Relaxed point defects in LiCrSi2O6 (P21/c)

Each is one defect in a periodic cell, named by the atoms that it adds and removes. Nearby atoms may have rearranged, and its site needn't be the most stable one. Unless it was free, the lattice is the bulk crystal's, which may come from another functional.

One O vacancy (Cr12Li12O71Si24), relaxed in r2SCAN+U:
119
Lattice="-1.7864 -8.6047 4.9228 5.9728 0 9.8524 -13.1186 -8.6047 9.8387" pbc="T T T"
Si -0.865 -1.333 1.086
O -1.804 -2.262 2.035
O -2.382 -4.37 3.353
Si -1.793 -2.903 3.53
Cr 1.075 -1.344 3.615
O -0.259 -2.868 4.11
O -0.876 -6.542 5.346
O 1.463 -1.417 5.567
O -3.309 -5.636 5.732
O -3.216 -8.46 5.837
Cr 0.084 -3.079 6.072
Cr -4.614 -7.208 6.229
Si -7.499 -5.682 6.156
Si -1.714 -5.432 6.245
Li -4.671 -4.211 6.228
O -5.952 -5.709 6.729
O -8.451 -6.191 7.376
O 3.053 -2.45 7.384
O -1.751 -6.07 7.797
O 0.54 -2.972 8.039
O -8.889 -8.657 8.062
O -4.198 -7.122 8.174
O -4.175 -4.386 8.346
Si -8.375 -7.25 8.615
Si 1.162 -7.242 8.639
Si 2.099 -2.964 8.597
Li -5.477 -8.654 8.667
Si -2.638 -7.122 8.706
Cr -5.553 -5.656 8.702
Li -0.701 -4.459 8.73
O -2.054 -8.601 8.857
O -6.829 -7.205 9.19
O 2.629 -4.365 9.154
O -4.494 -10.562 9.417
O 0.192 -6.691 9.828
O 2.173 -1.908 9.84
O -7.342 -10.491 9.867
O -2.654 -6.549 10.236
O -9.81 -12.879 10.532
O -9.845 -10.019 10.497
O -0.258 -4.26 10.61
O -5.142 -5.731 10.66
O -5.018 -8.496 10.808
Si -4.47 -9.98 10.942
Cr -11.152 -11.548 10.984
Li -1.614 -8.578 10.982
Li -11.15 -8.524 11
Si -8.304 -9.982 11.078
Si 0.257 -5.687 11.115
Li 3.099 -4.246 11.15
Cr -6.437 -7.251 11.167
Si -3.594 -5.651 11.21
O -2.93 -10.116 11.498
O -12.443 -10.029 11.488
O -7.777 -8.576 11.626
O 1.752 -8.583 11.627
O 1.8 -5.732 11.675
O -5.376 -10.953 11.884
O -8.246 -11.037 12.322
O -0.711 -6.22 12.305
O -3.564 -6.292 12.712
O -10.756 -11.495 12.956
O -10.671 -8.66 13.019
O -1.143 -8.674 13.016
O -6.029 -7.172 13.12
O 3.523 -7.15 13.138
Li -12.076 -12.974 13.435
Si -5.361 -11.531 13.415
Si -9.212 -11.543 13.534
Cr -2.501 -9.988 13.453
Li -7.32 -8.672 13.628
Li 2.237 -8.658 13.624
Si -0.631 -7.257 13.561
Cr 2.216 -5.638 13.641
Si -4.479 -7.241 13.666
O -3.895 -8.714 13.822
O -3.808 -11.497 13.96
O -8.706 -12.96 14.075
O 0.918 -7.176 14.127
O 0.845 -4.335 14.059
O -6.26 -10.554 14.35
O -11.123 -15.379 14.761
O -9.141 -10.502 14.786
O -1.594 -6.744 14.77
O -4.46 -6.625 15.179
O -11.636 -12.929 15.437
O -2.09 -10.016 15.419
O -6.823 -8.491 15.719
Cr -3.4 -11.536 15.934
Si -6.243 -9.962 15.873
Li -3.393 -8.527 15.915
Si -11.075 -14.317 15.995
Si -10.119 -9.987 15.987
Si -0.538 -9.965 15.986
Li -8.233 -12.836 16.082
O -4.812 -12.78 16.322
O -4.697 -10.021 16.426
O 0.013 -8.557 16.51
O -9.532 -14.331 16.576
O -7.16 -10.922 16.812
O -12.024 -14.82 17.215
O -0.482 -10.996 17.25
O -2.991 -11.47 17.89
O -7.728 -13 18.17
Si -7.139 -11.53 18.328
Li -4.301 -12.959 18.39
Cr -4.287 -9.941 18.385
Cr -9.124 -14.268 18.549
Si -1.442 -11.518 18.454
O -5.675 -8.668 18.792
O -5.593 -11.458 18.884
O -10.417 -15.8 19.056
O -8.052 -10.564 19.268
O -8.715 -14.341 20.502
Cr -10.017 -15.857 21.025
Si -7.166 -14.274 21.049
O -6.589 -12.797 21.2
O -7.135 -14.871 22.567
Si -8.051 -15.801 23.544
